Relaxed structures: Pnma Sb2Se3(100) on Fm-3m CaSe(100)

3 cells of Sb2Se3(100) on 8 of CaSe(100), with [010] along [001]; the film is strained by +1.8% and −1.1% in the plane and +0.0% along its normal. The learned potential PET-MAD placed the film on the substrate, for up to three pairs of terminations. DFT then relaxed up to 6 Å on each side of the interface, with the rest of the substrate held and the rest of the film rigid, and the same atoms of each slab alone.

The interface (56 Ca, 48 Sb and 128 Se atoms), relaxed in r2SCAN+rVV10:
232
Lattice="8.3727 8.3727 0 -8.3727 8.3727 0 0 0 57.6" pbc="T T F"
Se -2.093 2.092 6.996
Se 2.094 2.092 6.996
Se -6.279 6.279 6.996
Se -2.093 6.279 6.996
Se 2.093 6.279 6.996
Se 6.28 6.279 6.996
Se -2.093 10.465 6.996
Se 2.093 10.465 6.996
Ca 0.001 -0.001 7.108
Ca -4.186 4.185 7.108
Ca 0.001 4.185 7.108
Ca 4.187 4.185 7.108
Ca -4.186 8.372 7.108
Ca 0.001 8.372 7.108
Ca 4.187 8.372 7.108
Ca 0.001 12.558 7.108
Ca -2.093 2.093 9.961
Ca 2.094 2.093 9.961
Se -0.002 4.186 10.002
Se 4.185 4.186 10.002
Ca -6.279 6.279 9.961
Ca -2.093 6.279 9.961
Ca 2.094 6.279 9.961
Ca 6.28 6.279 9.961
Se -4.188 8.372 10.002
Se -0.002 8.372 10.002
Se 4.185 8.372 10.002
Se 8.371 8.372 10.002
Ca -2.093 10.466 9.961
Ca 2.094 10.466 9.961
Se -0.002 12.559 10.002
Se 4.185 12.559 10.002
Ca 0 0 12.94
Se -2.093 2.093 12.94
Se 2.093 2.093 12.94
Ca -4.186 4.186 12.94
Ca 0 4.186 12.94
Ca 4.186 4.186 12.94
Se -6.28 6.28 12.94
Se -2.093 6.279 12.94
Se 2.093 6.279 12.94
Se 6.279 6.279 12.94
Ca -4.186 8.373 12.94
Ca 0 8.373 12.94
Ca 4.186 8.373 12.94
Se -2.093 10.466 12.94
Se 2.093 10.466 12.94
Ca 0 12.559 12.94
Se 0 0 15.9
Ca -2.093 2.093 15.9
Ca 2.093 2.093 15.9
Se -4.186 4.186 15.9
Se 0 4.186 15.9
Se 4.186 4.186 15.9
Ca -6.28 6.279 15.9
Ca -2.093 6.279 15.9
Ca 2.093 6.279 15.9
Ca 6.279 6.279 15.9
Se -4.186 8.373 15.9
Se 0 8.373 15.9
Se 4.186 8.373 15.9
Ca -2.093 10.466 15.9
Ca 2.093 10.466 15.9
Se 0 12.559 15.9
Ca 0 0 18.861
Se -2.093 2.093 18.861
Se 2.093 2.093 18.861
Ca -4.186 4.186 18.861
Ca 0 4.186 18.861
Ca 4.186 4.186 18.861
Se -6.28 6.28 18.861
Se -2.093 6.279 18.861
Se 2.093 6.279 18.861
Se 6.279 6.279 18.861
Ca -4.186 8.373 18.861
Ca 0 8.373 18.861
Ca 4.186 8.373 18.861
Se -2.093 10.466 18.861
Se 2.093 10.466 18.861
Ca 0 12.559 18.861
Se -0.008 0.011 21.797
Se -4.173 4.176 21.825
Se -0.007 4.194 21.81
Se 4.188 4.187 21.776
Ca -6.273 6.276 21.817
Ca -2.106 6.29 21.849
Ca 2.101 6.274 21.85
Se -4.191 8.377 21.82
Se 0.024 8.351 21.803
Se 4.183 8.382 21.81
Ca -6.275 10.468 21.8
Ca -2.077 10.452 21.796
Ca 2.086 10.481 21.848
Se -0.001 12.566 21.822
Ca -2.092 14.649 21.8
Ca -2.094 2.097 21.857
Se 2.063 2.165 24.736
Ca -0.019 4.215 24.699
Se -6.274 6.282 24.712
Se 6.216 6.311 24.738
Ca -8.348 8.352 24.675
Ca 0.016 8.36 24.705
Ca 4.163 8.395 24.698
Se -2.032 10.408 24.664
Ca -4.145 12.524 24.653
Ca -4.199 4.205 24.752
Se -2.093 6.27 24.844
Ca -4.184 8.378 24.796
Se 2.109 10.469 24.841
Ca 0.003 12.559 24.799
Se -2.074 2.078 24.92
Se 2.115 6.262 24.899
Se -3.261 11.73 27.526
Se -5.927 8.827 27.583
Se -0.369 14.406 27.573
Sb 5.346 5.941 28.245
Se 0.358 10.914 28.238
Sb 2.528 3.121 28.255
Se -2.436 8.105 28.251
Sb -0.336 0.435 28.404
Se -5.185 5.283 28.408
Se -0.331 3.157 29.396
Se 2.488 5.976 29.366
Se 5.319 8.8 29.393
Sb -4.695 7.608 29.611
Sb -1.825 10.296 29.578
Sb 0.86 13.169 29.603
Sb -3.34 3.439 30.445
Sb -0.516 6.165 30.384
Sb 2.308 8.986 30.383
Se -7.938 8.039 30.721
Se -5.184 10.836 30.684
Se -2.37 13.654 30.678
Se -0.168 8.642 31.425
Se -2.909 5.838 31.547
Se 2.627 11.382 31.539
Sb 3.31 5.157 31.686
Sb 0.464 2.437 31.781
Sb 6.036 7.994 31.775
Se 0.564 5.141 32.537
Se 3.331 7.907 32.533
Se -2.244 2.338 32.589
Se -5.014 7.907 33.445
Se -2.223 10.697 33.445
Se 0.568 13.488 33.445
Sb -5.119 5.235 34.258
Sb -2.328 8.026 34.258
Sb 0.462 10.817 34.258
Se -0.156 0.264 34.441
Se 2.635 3.055 34.441
Se 5.425 5.846 34.441
Se -2.346 5.24 35.337
Se 0.445 8.03 35.337
Se 3.236 10.821 35.337
Sb -6.142 9.035 35.58
Sb -3.351 11.825 35.58
Sb -0.56 14.616 35.58
Sb -2.054 2.168 36.371
Sb 0.737 4.959 36.371
Sb 3.528 7.75 36.371
Se -5.873 5.987 36.624
Se -3.082 8.778 36.624
Se -0.291 11.569 36.624
Se 0.321 2.584 37.526
Se 3.112 5.375 37.526
Se 5.903 8.166 37.526
Sb -3.098 5.98 37.711
Sb -0.307 8.771 37.711
Sb 2.484 11.562 37.711
Se -3.197 3.31 38.502
Se -0.406 6.101 38.502
Se 2.385 8.891 38.502
Se -5.991 8.901 39.448
Se -3.2 11.692 39.448
Se -0.409 14.483 39.448
Sb -0.307 0.4 40.261
Sb 2.484 3.191 40.261
Sb 5.275 5.982 40.261
Se -5.262 5.372 40.437
Se -2.471 8.163 40.437
Se 0.32 10.954 40.437
Se -0.292 3.193 41.336
Se 2.499 5.984 41.336
Se 5.29 8.775 41.336
Sb -4.857 7.762 41.576
Sb -2.066 10.553 41.576
Sb 0.724 13.344 41.576
Sb -3.365 3.467 42.371
Sb -0.575 6.258 42.371
Sb 2.216 9.049 42.371
Se -7.925 8.024 42.629
Se -5.134 10.815 42.629
Se -2.343 13.606 42.629
Se -2.955 5.847 43.517
Se -0.164 8.638 43.517
Se 2.627 11.429 43.517
Sb 0.456 2.438 43.705
Sb 3.247 5.229 43.705
Sb 6.037 8.019 43.705
Se -2.227 2.326 44.5
Se 0.564 5.117 44.5
Se 3.354 7.908 44.5
Se -5.014 7.907 45.441
Se -2.223 10.697 45.441
Se 0.568 13.488 45.441
Sb -5.114 5.197 46.275
Sb -2.323 7.988 46.275
Sb 0.468 10.779 46.275
Se -0.173 0.277 46.507
Se 2.618 3.068 46.507
Se 5.409 5.859 46.507
Se -2.35 5.243 47.332
Se 0.44 8.034 47.332
Se 3.231 10.825 47.332
Sb -6.098 8.984 47.585
Sb -3.307 11.775 47.585
Sb -0.516 14.566 47.585
Sb -1.896 2 48.543
Sb 0.895 4.791 48.543
Sb 3.686 7.582 48.543
Se -5.899 6.005 48.603
Se -3.109 8.796 48.603
Se -0.318 11.587 48.603
Sb -3.032 5.919 49.713
Sb -0.241 8.71 49.713
Sb 2.55 11.501 49.713
Se 0.386 2.509 49.783
Se 3.177 5.299 49.783
Se 5.968 8.09 49.783
Se -3.2 3.305 50.569
Se -0.409 6.096 50.569
Se 2.382 8.887 50.569

The strained slab of Pnma Sb2Se3(100) alone (48 Sb and 72 Se atoms), relaxed in r2SCAN+rVV10:
120
Lattice="8.3727 8.3727 0 -8.3727 8.3727 0 0 0 38.4" pbc="T T F"
Se -5.998 8.897 7.662
Se -3.207 11.688 7.662
Se -0.416 14.479 7.662
Se -5.219 5.327 8.432
Se -2.428 8.118 8.432
Se 0.363 10.909 8.432
Sb -0.246 0.352 8.503
Sb 2.545 3.143 8.503
Sb 5.336 5.934 8.503
Se -0.311 3.21 9.597
Se 2.479 6.001 9.597
Se 5.27 8.792 9.597
Sb -4.698 7.597 9.683
Sb -1.907 10.388 9.683
Sb 0.884 13.178 9.683
Sb -3.323 3.431 10.6
Sb -0.532 6.222 10.6
Sb 2.259 9.012 10.6
Se -7.952 8.06 10.887
Se -5.161 10.851 10.887
Se -2.37 13.642 10.887
Se -2.973 5.872 11.676
Se -0.182 8.663 11.676
Se 2.609 11.454 11.676
Sb 0.453 2.437 11.942
Sb 3.244 5.228 11.942
Sb 6.035 8.019 11.942
Se -2.258 2.365 12.755
Se 0.533 5.156 12.755
Se 3.324 7.947 12.755
Se -5.007 7.913 13.65
Se -2.217 10.704 13.65
Se 0.574 13.495 13.65
Sb -5.113 5.241 14.463
Sb -2.322 8.032 14.463
Sb 0.469 10.823 14.463
Se -0.15 0.27 14.646
Se 2.641 3.061 14.646
Se 5.432 5.852 14.646
Se -2.339 5.246 15.542
Se 0.452 8.037 15.542
Se 3.242 10.828 15.542
Sb -6.136 9.041 15.785
Sb -3.345 11.832 15.785
Sb -0.554 14.623 15.785
Sb -2.047 2.174 16.576
Sb 0.743 4.965 16.576
Sb 3.535 7.756 16.576
Se -5.867 5.993 16.829
Se -3.076 8.784 16.829
Se -0.285 11.575 16.829
Se 0.328 2.591 17.731
Se 3.118 5.381 17.731
Se 5.909 8.172 17.731
Sb -3.092 5.987 17.916
Sb -0.301 8.778 17.916
Sb 2.49 11.569 17.916
Se -3.191 3.316 18.707
Se -0.4 6.107 18.707
Se 2.391 8.898 18.707
Se -5.985 8.907 19.653
Se -3.194 11.698 19.653
Se -0.403 14.489 19.653
Sb -0.3 0.406 20.466
Sb 2.49 3.197 20.466
Sb 5.281 5.988 20.466
Se -5.256 5.378 20.642
Se -2.465 8.169 20.642
Se 0.326 10.96 20.642
Se -0.285 3.199 21.541
Se 2.506 5.99 21.541
Se 5.296 8.781 21.541
Sb -4.851 7.768 21.781
Sb -2.06 10.559 21.781
Sb 0.731 13.35 21.781
Sb -3.359 3.473 22.576
Sb -0.568 6.264 22.576
Sb 2.223 9.055 22.576
Se -7.919 8.03 22.834
Se -5.128 10.821 22.834
Se -2.337 13.612 22.834
Se -2.948 5.854 23.722
Se -0.157 8.645 23.722
Se 2.634 11.435 23.722
Sb 0.462 2.444 23.909
Sb 3.253 5.235 23.909
Sb 6.044 8.026 23.909
Se -2.221 2.332 24.705
Se 0.57 5.123 24.705
Se 3.361 7.914 24.705
Se -5.007 7.913 25.646
Se -2.217 10.704 25.646
Se 0.574 13.495 25.646
Sb -5.108 5.203 26.48
Sb -2.317 7.994 26.48
Sb 0.474 10.785 26.48
Se -0.166 0.283 26.712
Se 2.625 3.074 26.712
Se 5.416 5.865 26.712
Se -2.344 5.249 27.537
Se 0.447 8.04 27.537
Se 3.238 10.831 27.537
Sb -6.091 8.991 27.79
Sb -3.3 11.781 27.79
Sb -0.509 14.572 27.79
Sb -1.889 2.007 28.748
Sb 0.902 4.798 28.748
Sb 3.692 7.588 28.748
Se -5.893 6.011 28.808
Se -3.102 8.802 28.808
Se -0.311 11.593 28.808
Sb -3.025 5.925 29.918
Sb -0.235 8.716 29.918
Sb 2.556 11.507 29.918
Se 0.392 2.515 29.988
Se 3.183 5.306 29.988
Se 5.974 8.097 29.988
Se -3.193 3.311 30.774
Se -0.402 6.102 30.774
Se 2.389 8.893 30.774
